Relaxed point defects in Mn3Ir5 (Cmmm)

Each is one defect in a periodic cell, named by the atoms that it adds and removes. Nearby atoms may have rearranged, and its site needn't be the most stable one. Unless it was free, the lattice is the bulk crystal's, which may come from another functional.

One Mn vacancy (Ir40Mn23, net moment 18.9 μB), relaxed in r2SCAN:
63
Lattice="7.4381 -7.6956 0 -7.4381 0 7.6974 -14.8762 -15.3911 15.3949" pbc="T T T"
Mn 3.719 -3.848 0
Mn 3.707 -5.817 1.923
Mn 0 -1.933 1.884
Ir -1.851 0 1.917
Mn -3.719 -3.848 3.849
Ir 0 -3.848 3.849
Ir -1.859 -1.927 3.843
Ir -3.719 0 3.849
Ir 1.859 -9.623 3.854
Mn 0 -7.696 3.869
Ir -1.859 -5.769 3.854
Mn 0 -9.628 5.814
Ir -1.851 -7.696 5.781
Ir 1.851 -7.696 5.781
Mn -3.731 -5.817 5.775
Ir -1.879 -3.851 5.772
Ir -5.56 -3.844 5.772
Ir -1.846 -13.463 7.697
Mn -3.719 -11.543 7.697
Ir -1.879 -9.613 7.697
Mn -7.438 -7.696 7.697
Ir -3.724 -7.696 7.697
Ir -5.592 -5.767 7.697
Ir -1.879 -5.779 7.697
Ir -7.438 -3.815 7.697
Mn -3.707 -13.512 9.62
Ir -5.56 -11.547 9.623
Ir -1.879 -11.54 9.623
Mn -7.438 -9.674 9.626
Mn -3.731 -9.574 9.62
Ir -9.254 -7.696 9.623
Ir -5.622 -7.696 9.623
Mn -7.438 -5.717 9.626
Ir -5.579 -13.464 11.541
Mn -11.157 -11.543 11.546
Ir -7.438 -11.543 11.546
Ir -11.157 -7.696 11.546
Ir -9.297 -9.623 11.551
Mn -7.438 -17.369 13.466
Ir -9.254 -15.391 13.469
Ir -5.622 -15.391 13.469
Mn -11.145 -13.512 13.472
Mn -7.438 -13.413 13.466
Ir -12.998 -11.547 13.469
Ir -9.317 -11.54 13.469
Mn -11.169 -9.574 13.472
Ir -12.997 -17.308 15.395
Ir -9.284 -17.319 15.395
Ir -11.153 -15.391 15.395
Ir -12.997 -13.474 15.395
Ir -14.876 -11.577 15.395
Ir -13.03 -9.624 15.395
Ir -12.998 -19.235 17.321
Ir -9.317 -19.242 17.321
Mn -11.145 -17.27 17.318
Ir -13.025 -15.391 17.311
Mn -14.876 -13.459 17.279
Ir -13.017 -21.16 19.249
Ir -13.017 -17.318 19.238
Mn -14.876 -15.391 19.223
Ir -16.735 -13.464 19.238
Mn -14.876 -21.154 21.208
Mn -18.583 -17.27 21.17
